Relaxed structures from a DFT study of the aqueous equilibrium [Cd(C3H4N2)(H2O)5]²⁺ ⇌ [Cd(C3H3N2)(H2O)5]⁺ + H⁺; ligand, in any protonation state: pyrazole

They can include metastable forms and fragments. Learned potentials proposed many of the starting structures.

A dissolved species (3 C, 1 Cd, 14 H, 2 N and 5 O atoms, charge +2, singlet), relaxed in B3LYP-D4 in a continuum of water:
25
pbc="F F F"
Cd -0.234 0.804 -0.38
C -0.566 -1.462 2.027
C -0.092 -2.741 2.374
C 0.775 -3.091 1.343
N 0.784 -2.063 0.47
N -0.024 -1.066 0.869
H -1.266 -0.814 2.553
H -0.344 -3.33 3.252
H 1.376 -3.981 1.169
O -1.769 1.912 1.005
O 1.32 -0.323 -1.831
O 1.518 1.942 0.728
O -2.049 -0.043 -1.632
O -0.277 2.59 -1.883
H 1.302 -1.963 -0.404
H -2.575 2.175 0.53
H -1.409 2.738 1.368
H 0.979 -0.478 -2.727
H 2.156 0.156 -1.955
H 2.095 1.325 1.208
H 2.107 2.415 0.117
H -2.009 -1.009 -1.721
H -2.071 0.295 -2.542
H 0.469 2.563 -2.505
H -0.199 3.449 -1.434

A dissolved species (3 C, 1 Cd, 16 H, 2 N and 6 O atoms, charge +2, singlet), relaxed in B3LYP-D4 in a continuum of water:
28
pbc="F F F"
Cd -0.367 -0.012 -0.798
C 2.028 0.092 2.853
C 1.04 -0.725 3.395
C 0.116 -0.913 2.35
N 0.517 -0.257 1.256
N 1.674 0.345 1.577
H 2.941 0.505 3.276
H 0.996 -1.127 4.404
H -0.81 -1.486 2.336
O -2.663 -0.12 0.256
O 1.276 -1.401 -1.946
O -1.018 2.322 -0.47
O -1.325 -2.254 -0.91
O 1.691 1.406 -1.106
O -1.295 0.379 -2.878
H 2.149 0.906 0.866
H -3.324 0.423 -0.201
H -2.654 0.212 1.168
H 1.122 -2.335 -1.733
H 2.188 -1.23 -1.662
H -0.402 2.771 0.132
H -1.876 2.359 -0.017
H -1.488 -2.568 -1.813
H -2.205 -2.057 -0.544
H 1.502 2.339 -1.29
H 2.284 1.125 -1.821
H -0.778 -0.026 -3.595
H -1.32 1.328 -3.087

A dissolved species (3 C, 1 Cd, 12 H, 2 N and 4 O atoms, charge +2, singlet), relaxed in B3LYP-D4 in a continuum of water:
22
pbc="F F F"
Cd -0.736 -0.652 -0.283
C 0.776 2.235 -0.036
C 1.944 2.799 0.506
C 2.612 1.734 1.103
N 1.86 0.634 0.906
N 0.741 0.92 0.216
H -0.035 2.708 -0.589
H 2.26 3.838 0.469
H 3.554 1.679 1.645
O 0.755 -2.113 0.858
O -2.391 -1.296 1.158
O -0.781 -2.144 -2.009
O -2.147 0.728 -1.512
H 2.032 -0.327 1.203
H 0.349 -2.571 1.613
H 1.122 -2.818 0.299
H -2.58 -2.248 1.118
H -3.24 -0.857 0.981
H -0.939 -1.726 -2.873
H 0.047 -2.643 -2.112
H -2.118 1.65 -1.205
H -3.082 0.469 -1.456

A dissolved species (3 C, 1 Cd, 16 H, 2 N and 6 O atoms, charge +2, singlet), relaxed in B3LYP-D4 in a continuum of water:
28
pbc="F F F"
Cd -0.121 -0.353 -0.737
C -0.275 1.901 3.011
C 0.985 1.363 3.251
C 1.249 0.549 2.133
N 0.22 0.593 1.279
N -0.691 1.415 1.824
H -0.896 2.584 3.587
H 1.623 1.535 4.114
H 2.122 -0.059 1.906
O -2.324 0.812 -0.471
O -1.85 -1.926 0.07
O 2.253 0.144 -1.301
O -0.625 -1.28 -2.803
O 1.092 -2.37 -0.185
O 0.003 1.681 -2.074
H -2.001 -2.652 -0.556
H 2.654 -0.505 -1.902
H 0.961 1.848 -2.092
H -2.944 0.075 -0.346
H -0.12 -2.092 -2.977
H 0.567 -3.173 -0.334
H -1.564 1.585 1.32
H -0.379 2.447 -1.617
H 1.891 -2.485 -0.724
H 2.795 0.103 -0.497
H -1.577 -2.362 0.893
H -0.398 -0.679 -3.532
H -2.65 1.302 -1.242

A dissolved species (3 C, 1 Cd, 12 H, 2 N and 4 O atoms, charge +2, singlet), relaxed in B3LYP-D4 in a continuum of water:
22
pbc="F F F"
Cd -0.813 -0.552 -0.216
C 2.908 1.504 0.648
C 2.093 2.58 0.985
C 0.782 2.124 0.765
N 0.804 0.859 0.325
N 2.099 0.5 0.26
H 3.99 1.382 0.655
H 2.405 3.559 1.341
H -0.168 2.638 0.901
O -2.643 0.849 0.136
O -1.62 -0.88 -2.328
O 0.958 -2.071 -0.656
O -1.752 -2.005 1.272
H -2.587 -0.971 -2.356
H -2.553 1.383 0.944
H 0.968 -2.411 -1.566
H -1.408 -2.911 1.2
H 2.341 -0.44 -0.058
H -2.715 -2.086 1.163
H -2.759 1.495 -0.58
H -1.274 -1.686 -2.747
H 0.943 -2.859 -0.089

A dissolved species with 12 outer waters (3 C, 1 Cd, 40 H, 2 N and 18 O atoms, charge +2, singlet), relaxed in B3LYP-D4 in a continuum of water:
64
pbc="F F F"
Cd -0.023 -0.36 0.704
C 0.408 1.477 4.703
C 1.259 0.397 4.921
C 1.173 -0.367 3.742
N 0.333 0.211 2.875
N -0.119 1.327 3.472
H 0.142 2.327 5.327
H 1.853 0.19 5.807
H 1.679 -1.293 3.477
O -2.277 0.639 0.248
O -1.866 -1.844 1.497
O 2.348 0.005 0.146
O -0.196 -0.91 -1.513
O 0.919 -2.576 1.17
O 0.224 2.115 0.204
H -2.236 -2.319 0.713
H 2.82 -0.853 0.043
H 1.068 2.611 0.303
H -2.917 -0.047 0.492
H 0.466 -1.571 -1.822
H 0.443 -3.23 0.61
H -0.798 1.937 2.987
H -0.451 2.609 0.713
H 1.846 -2.631 0.862
H 2.786 0.48 0.896
H -1.462 -2.535 2.043
H -0.03 -0.076 -2.012
H -2.435 0.827 -0.715
O 0.151 1.647 -2.482
H 1.115 1.666 -2.65
H 0.09 1.928 -1.536
O 3.32 -2.509 -0.271
H 2.833 -2.782 -1.086
H 4.213 -2.879 -0.331
O -1.917 2.781 1.833
H -2.605 3.453 1.937
H -2.299 2.052 1.285
O -0.343 -4.284 -0.627
H -0.426 -5.24 -0.494
H -1.264 -3.936 -0.737
O -4.405 3.017 -3.112
H -4.439 3.192 -4.066
H -4.214 3.881 -2.713
O 3.514 1.594 2.054
H 3.276 2.382 1.516
H 2.982 1.664 2.862
O 2.92 1.65 -1.963
H 3.751 1.408 -2.399
H 2.768 0.962 -1.265
O 1.464 -3.005 -2.191
H 1.535 -3.307 -3.108
H 0.827 -3.617 -1.744
O -3.339 -1.515 -2.879
H -3.057 -0.575 -2.758
H -2.882 -1.816 -3.678
O -2.607 1.079 -2.399
H -3.219 1.802 -2.68
H -1.711 1.338 -2.691
O -2.789 -3.098 -0.76
H -3.571 -3.661 -0.66
H -2.976 -2.51 -1.543
O 2.681 3.397 0.148
H 2.907 2.955 -0.705
H 2.759 4.35 -0.004

A dissolved species with 12 outer waters (3 C, 1 Cd, 38 H, 2 N and 17 O atoms, charge +2, singlet), relaxed in B3LYP-D4 in a continuum of water:
61
pbc="F F F"
Cd -0.214 -0.187 0.15
C -1.828 -1.66 2.595
C -1.84 -2.775 3.453
C -0.761 -3.549 3.037
N -0.178 -2.901 2.009
N -0.815 -1.753 1.724
H -2.496 -0.803 2.566
H -2.536 -2.988 4.26
H -0.372 -4.502 3.392
O -1.106 1.539 1.568
O 0.825 -1.653 -1.358
O 1.798 0.347 1.232
O -2.429 -0.48 -0.696
O 0.052 1.478 -1.521
H 0.631 -3.208 1.438
H -2.086 1.409 1.614
H -0.72 1.336 2.453
H 0.234 -1.869 -2.122
H 1.664 -1.283 -1.735
H 2.529 -0.294 1.015
H 2.121 1.244 0.971
H -2.536 -1.463 -0.786
H -2.426 -0.136 -1.619
H 0.979 1.55 -1.852
H -0.102 2.343 -1.065
O -2.433 -3.161 -1.16
H -1.908 -2.991 -1.974
H -1.809 -3.567 -0.538
O 3.24 -0.684 -2.116
H 3.701 -0.991 -2.911
H 3.151 0.298 -2.201
O -1.809 0.445 -3.207
H -2.253 1.046 -3.823
H -1.108 0.968 -2.746
O 1.916 -3.53 0.26
H 2.059 -4.419 -0.098
H 1.492 -3.001 -0.461
O -0.986 -2.159 -3.31
H -0.743 -2.517 -4.177
H -1.317 -1.242 -3.464
O 3.727 -1.411 0.522
H 3.232 -2.258 0.537
H 3.72 -1.165 -0.431
O 2.484 2.877 0.424
H 3.054 3.462 0.945
H 1.59 3.306 0.389
O 0.513 0.776 3.659
H 0.196 -0.064 4.024
H 1.094 0.52 2.906
O 2.698 1.948 -2.105
H 2.795 2.388 -1.224
H 2.95 2.602 -2.773
O -0.098 3.608 0.15
H -0.561 4.478 0.151
H -0.56 3.019 0.793
O -1.301 6.087 0.096
H -1.53 6.423 0.977
H -2.137 6.108 -0.396
O -3.743 0.96 1.237
H -3.434 0.421 0.47
H -4.269 1.677 0.853

A dissolved species (3 C, 1 Cd, 13 H, 2 N and 5 O atoms, charge +1, singlet), relaxed in B3LYP-D4 in a continuum of water:
24
pbc="F F F"
Cd -0.708 -0.227 -0.39
C 2.502 1.198 2
C 3.379 0.807 0.972
C 2.532 0.28 -0.009
N 1.256 0.361 0.423
N 1.232 0.925 1.658
H 2.729 1.66 2.962
H 4.463 0.892 0.944
H 2.765 -0.147 -0.984
O -2.936 -0.771 -0.866
O -1.406 0.766 1.726
O -0.758 -2.448 0.531
O -1.215 1.807 -1.55
O -0.142 -1.174 -2.486
H -3.277 -1.437 -0.246
H -3.531 -0.009 -0.77
H -0.439 0.918 1.98
H -1.738 0.088 2.335
H -0.035 -2.553 1.17
H -0.592 -3.124 -0.146
H -1.61 2.465 -0.954
H -1.871 1.683 -2.254
H -0.933 -1.419 -2.994
H 0.331 -0.54 -3.051

A dissolved species (3 C, 1 Cd, 11 H, 2 N and 4 O atoms, charge +1, singlet), relaxed in B3LYP-D4 in a continuum of water:
21
pbc="F F F"
Cd -0.944 0.837 0.516
C 2.599 -0.783 -1.4
C 1.718 -1.245 -2.373
C 0.452 -0.801 -1.953
N 0.561 -0.119 -0.806
N 1.867 -0.118 -0.487
H 3.678 -0.878 -1.293
H 1.959 -1.823 -3.262
H -0.523 -0.939 -2.417
O -2.707 -0.07 -0.876
O -1.174 -0.96 2.048
O 1.119 1.373 1.834
O -2.11 2.496 1.084
H 2.162 0.358 0.369
H -2.583 -1.012 -1.075
H -3.571 -0.018 -0.437
H -1.983 -0.888 2.582
H -1.252 -1.814 1.591
H 1.247 2.33 1.935
H 1.064 1.028 2.74
H -1.579 3.045 1.68

A dissolved species (3 C, 1 Cd, 9 H, 2 N and 3 O atoms, charge +1, singlet), relaxed in B3LYP-D4 in a continuum of water:
18
pbc="F F F"
Cd -0.937 -0.923 0.928
C 0.679 1.908 0.915
C 1.237 2.816 -0.001
C 0.952 2.283 -1.254
N 0.271 1.138 -1.053
N 0.095 0.896 0.259
H 0.668 1.933 2.003
H 1.775 3.735 0.218
H 1.179 2.629 -2.26
O -1.253 -1.348 -1.398
O -2.406 -1.621 2.225
O 0.958 -2.309 1
H -0.107 0.481 -1.737
H -2.186 -1.385 -1.666
H -0.874 -2.198 -1.675
H -2.332 -2.587 2.254
H 0.744 -3.257 1.014
H 1.537 -2.191 0.229

A dissolved species (3 C, 1 Cd, 11 H, 2 N and 4 O atoms, charge +1, singlet), relaxed in B3LYP-D4 in a continuum of water:
21
pbc="F F F"
Cd -0.906 -0.777 -0.662
C 2.288 0.638 1.917
C 1.272 1.252 2.643
C 0.087 0.91 1.967
N 0.369 0.143 0.906
N 1.704 -0.011 0.891
H 3.367 0.616 2.054
H 1.375 1.861 3.538
H -0.944 1.176 2.192
O -0.544 0.83 -2.368
O -2.122 -2.366 -1.319
O 1.318 -1.647 -1.417
O -2.79 0.495 0.178
H -1.559 -2.992 -1.797
H 1.37 -2.616 -1.403
H -3.59 0.337 -0.347
H -0.345 1.705 -1.996
H 1.5 -1.398 -2.337
H -1.329 0.968 -2.923
H 2.125 -0.576 0.149
H -2.647 1.454 0.134

A dissolved species (3 C, 1 Cd, 13 H, 2 N and 5 O atoms, charge +1, singlet), relaxed in B3LYP-D4 in a continuum of water:
24
pbc="F F F"
Cd 1.21 0.093 -0.254
C -2.91 -0.432 1.115
C -3.239 0.505 0.141
C -2.013 0.842 -0.463
N -1.014 0.157 0.106
N -1.575 -0.608 1.058
H -3.518 -0.977 1.834
H -4.227 0.889 -0.099
H -1.807 1.54 -1.272
O 1.376 1.805 1.508
O 0.726 -1.725 -1.849
O 0.935 1.877 -1.897
O 3.326 0.03 -0.527
O 1.036 -1.647 1.554
H 3.613 -0.889 -0.428
H 1.716 1.926 -2.471
H 1.634 -1.459 2.295
H 1.367 -1.741 -2.578
H 0.736 1.641 2.219
H -0.971 -1.221 1.611
H -0.134 -1.586 -2.279
H 1.299 -2.524 1.234
H 2.242 1.789 1.945
H 0.193 1.715 -2.502

A dissolved species (3 C, 1 Cd, 13 H, 2 N and 5 O atoms, charge +1, singlet), relaxed in B3LYP-D4 in a continuum of water:
24
pbc="F F F"
Cd -0.626 0.435 -0.377
C 2.731 -1.199 1.647
C 2.43 -2.436 1.049
C 1.296 -2.168 0.276
N 0.965 -0.867 0.418
N 1.844 -0.267 1.26
H 3.54 -0.942 2.333
H 2.956 -3.382 1.162
H 0.708 -2.827 -0.363
O -2.195 0.206 1.432
O 0.49 1.105 -2.385
O -2.167 2.079 -1.029
O -1.955 -1.088 -1.609
O 0.63 2.063 0.937
H -1.419 -1.668 -2.176
H 1.205 1.734 -2.195
H -2.777 2.297 -0.305
H -2.893 -0.436 1.22
H 0.121 2.342 1.713
H 1.248 1.329 1.26
H -1.748 -0.164 2.211
H -0.091 1.57 -3.009
H -1.733 2.919 -1.253
H -2.561 -0.635 -2.217

A dissolved species (3 C, 1 Cd, 11 H, 2 N and 4 O atoms, charge +1, singlet), relaxed in B3LYP-D4 in a continuum of water:
21
pbc="F F F"
Cd -1.124 0.466 -0.635
C 1.632 -1.764 1.876
C 2.159 -2.233 0.676
C 1.38 -1.623 -0.323
N 0.448 -0.84 0.235
N 0.615 -0.938 1.565
H 1.902 -1.955 2.913
H 2.991 -2.92 0.545
H 1.446 -1.71 -1.406
O -1.585 0.876 1.788
O -3.073 0.706 -1.396
O 0.033 2.53 -0.485
O -0.174 0.09 -2.832
H -0.01 -0.408 2.177
H -2.481 0.616 2.056
H -1.522 1.821 1.998
H -3.678 0.81 -0.647
H -0.156 3.118 -1.234
H 0.995 2.402 -0.504
H -0.575 0.668 -3.501
H 0.776 0.289 -2.867

A dissolved species (3 C, 1 Cd, 11 H, 2 N and 4 O atoms, charge +1, singlet), relaxed in B3LYP-D4 in a continuum of water:
21
pbc="F F F"
Cd -0.374 0.643 -0.596
C 0.546 -2.14 2.428
C 1.795 -1.506 2.558
C 1.751 -0.476 1.616
N 0.556 -0.515 0.985
N -0.188 -1.536 1.481
H 0.148 -2.998 2.972
H 2.609 -1.758 3.236
H 2.494 0.278 1.358
O -1.903 2.353 -0.514
O -0.476 0.134 -2.845
O 1.206 2.299 -1.107
O -2.196 -0.877 -0.117
H -1.731 3.052 -1.168
H 2.117 1.963 -1.061
H -1.072 -0.612 -3.024
H -1.623 -1.368 0.554
H -2.809 2.052 -0.694
H 0.385 -0.136 -3.208
H 1.111 2.648 -2.008
H -2.345 -1.5 -0.846

A dissolved species (3 C, 1 Cd, 11 H, 2 N and 4 O atoms, charge +1, singlet), relaxed in B3LYP-D4 in a continuum of water:
21
pbc="F F F"
Cd 0.854 -0.786 0.737
C -2.518 0.884 -1.426
C -2.723 1.649 -0.282
C -1.715 1.242 0.61
N -0.955 0.296 0.044
N -1.454 0.093 -1.187
H -3.044 0.846 -2.378
H -3.495 2.397 -0.117
H -1.504 1.58 1.623
O 0.583 -1.883 -1.506
O 2.422 0.618 -0.364
O 1.792 -2.366 1.763
O 0.936 0.674 2.667
H 3.299 0.208 -0.436
H 1.851 -3.122 1.16
H 0.42 -2.837 -1.436
H 1.722 0.507 3.212
H -1.008 -0.604 -1.789
H 2.153 0.797 -1.28
H 1.39 -1.804 -2.04
H 0.993 1.612 2.425

A dissolved species (3 C, 1 Cd, 13 H, 2 N and 5 O atoms, charge +1, singlet), relaxed in B3LYP-D4 in a continuum of water:
24
pbc="F F F"
Cd -0.705 -0.251 -0.378
C 2.486 1.254 1.988
C 3.367 0.861 0.965
C 2.529 0.299 -0.003
N 1.252 0.363 0.432
N 1.221 0.95 1.655
H 2.706 1.739 2.94
H 4.45 0.969 0.932
H 2.767 -0.14 -0.972
O -2.93 -0.774 -0.885
O -1.415 0.752 1.73
O -0.778 -2.464 0.546
O -1.196 1.767 -1.573
O -0.098 -1.223 -2.455
H -3.302 -1.415 -0.258
H -3.509 0.004 -0.823
H -0.45 0.923 1.98
H -1.734 0.076 2.346
H 0.037 -2.638 1.045
H -0.794 -3.144 -0.147
H -1.36 2.506 -0.965
H -2.004 1.699 -2.108
H -0.873 -1.533 -2.951
H 0.332 -0.58 -3.042

A dissolved species (3 C, 1 Cd, 13 H, 2 N and 5 O atoms, charge +1, singlet), relaxed in B3LYP-D4 in a continuum of water:
24
pbc="F F F"
Cd -0.686 -0.238 -0.363
C 2.506 1.242 2.019
C 3.389 0.837 1.001
C 2.55 0.285 0.028
N 1.272 0.365 0.454
N 1.24 0.953 1.677
H 2.726 1.724 2.972
H 4.473 0.931 0.976
H 2.789 -0.158 -0.938
O -2.914 -0.809 -0.815
O -1.396 0.776 1.741
O -0.697 -2.463 0.521
O -1.21 1.785 -1.537
O -0.091 -1.141 -2.475
H -3.312 -1.306 -0.081
H -3.472 -0.021 -0.916
H -0.43 0.94 1.995
H -1.721 0.102 2.357
H 0.21 -2.786 0.648
H -1.11 -3.109 -0.075
H -1.609 2.444 -0.945
H -1.865 1.655 -2.242
H -0.849 -1.558 -2.916
H 0.207 -0.45 -3.089

A dissolved species with 12 outer waters (3 C, 1 Cd, 37 H, 2 N and 17 O atoms, charge +1, singlet), relaxed in B3LYP-D4 in a continuum of water:
60
pbc="F F F"
Cd 0.543 0.519 -0.377
C 3.561 2.463 1.944
C 3.994 3.027 0.734
C 3.216 2.381 -0.235
N 2.393 1.503 0.369
N 2.596 1.552 1.713
H 3.898 2.664 2.961
H 4.76 3.785 0.582
H 3.197 2.507 -1.317
O -1.707 -0.131 -0.604
O -0.168 1.273 1.934
O 0.809 -1.629 0.541
O -0.193 2.537 -1.455
O 1.211 -0.326 -2.46
H -1.933 -0.662 0.195
H -2.259 0.686 -0.583
H 0.769 1.491 2.157
H -0.414 0.565 2.574
H 1.451 -1.61 1.287
H 1.014 -2.373 -0.09
H 0.142 3.294 -0.905
H -1.171 2.562 -1.348
H 0.475 -0.935 -2.713
H 1.171 0.434 -3.09
O -0.423 -0.8 3.742
H -0.504 -0.555 4.676
H 0.541 -0.944 3.58
O -0.964 -1.954 -2.609
H -1.549 -2.092 -3.39
H -1.436 -1.356 -1.993
O -2.42 -4.546 1.348
H -3.273 -4.59 0.891
H -2.214 -3.579 1.422
O 2.164 -0.943 2.806
H 2.97 -1.291 3.214
H 2.38 -0.011 2.5
O -0.398 -5.671 -0.122
H -1.132 -5.289 0.424
H 0.158 -6.154 0.507
O 1.047 2.04 -3.836
H 0.522 2.357 -3.062
H 0.444 2.086 -4.593
O -2.809 2.367 -0.585
H -2.58 2.845 0.25
H -3.657 2.722 -0.89
O -1.7 -1.919 1.496
H -0.77 -1.933 1.151
H -1.572 -1.567 2.399
O 0.917 -3.549 -1.306
H 0.22 -3.098 -1.833
H 0.465 -4.324 -0.894
O 0.538 4.539 0.238
H 1.355 4.288 0.697
H -0.192 4.306 0.856
O -2.5 -2.403 -4.858
H -2.845 -1.59 -5.262
H -3.29 -2.94 -4.684
O -1.64 3.489 1.614
H -1.147 2.664 1.868
H -2.058 3.819 2.422

A dissolved species with 12 outer waters (3 C, 1 Cd, 39 H, 2 N and 18 O atoms, charge +1, singlet), relaxed in B3LYP-D4 in a continuum of water:
63
pbc="F F F"
Cd -0.398 -0.672 0.914
C 3.38 -2.712 0.541
C 2.634 -3.897 0.614
C 1.322 -3.455 0.823
N 1.308 -2.108 0.873
N 2.576 -1.643 0.696
H 4.452 -2.577 0.39
H 2.989 -4.922 0.526
H 0.4 -4.024 0.931
O 1.259 0.54 -0.522
O -1.707 -2.075 -0.435
O -1.916 -1.421 2.577
O 1.194 -2.129 -2.552
O -1.764 1.13 0.302
O 0.457 0.77 2.655
H 2.009 -0.044 -0.273
H 1.497 1.45 -0.211
H -2.675 -2.048 -0.243
H -1.627 -1.865 -1.4
H -2.726 -0.881 2.44
H -1.559 -1.15 3.457
H 0.274 -1.856 -2.76
H 1.254 -2.044 -1.588
H -1.344 1.949 0.667
H -1.803 1.24 -0.683
H 1.447 0.733 2.605
H 0.193 1.685 2.402
O -1.449 -1.377 -3.037
H -1.706 -0.432 -2.959
H -2.082 -1.802 -3.662
O 0.842 1.44 -3.036
H 1.078 0.972 -2.193
H 1.103 0.844 -3.754
O 3.139 0.431 2.361
H 3.565 0.04 3.139
H 3.016 -0.328 1.708
O -4.412 -1.947 0.059
H -4.71 -2.691 0.604
H -4.4 -1.171 0.666
O -3.17 -2.685 -4.751
H -3.171 -2.322 -5.651
H -4.097 -2.629 -4.467
O 1.877 3.134 0.074
H 2 3.501 -0.834
H 2.763 3.112 0.512
O 4.246 2.719 1.356
H 3.922 1.879 1.768
H 4.447 3.305 2.101
O -0.363 3.118 1.506
H 0.46 3.291 0.976
H -0.653 3.967 1.871
O 2.088 3.852 -2.569
H 1.509 4.575 -2.855
H 1.637 3.026 -2.866
O -1.798 1.299 -2.415
H -0.875 1.483 -2.728
H -2.369 1.944 -2.858
O -3.941 0.227 1.648
H -4.522 0.891 2.047
H -3.25 0.716 1.138
O -0.598 -0.512 4.806
H -1.089 0.076 5.399
H -0.161 0.082 4.148
